Relaxed crystal structures

CmMnCo2Sn2 (P-3m1), relaxed in r2SCAN:
{"group": "P-3m1", "cell": {"a": 4.285, "c": 7.15}, "sites": [["Cm", "1a", 0, 0, 0], ["Mn", "1b", 0, 0, 0.5], ["Sn", "2d", "1/3", "2/3", 0.2727], ["Co", "2d", "1/3", "2/3", 0.6293]]}

GdCmCd4 (P6/mmm), relaxed in r2SCAN:
{"group": "P6/mmm", "cell": {"a": 4.984, "c": 6.91}, "sites": [["Gd", "1a", 0, 0, 0], ["Cm", "1b", 0, 0, 0.5], ["Cd", "4h", "1/3", "2/3", 0.2469]]}
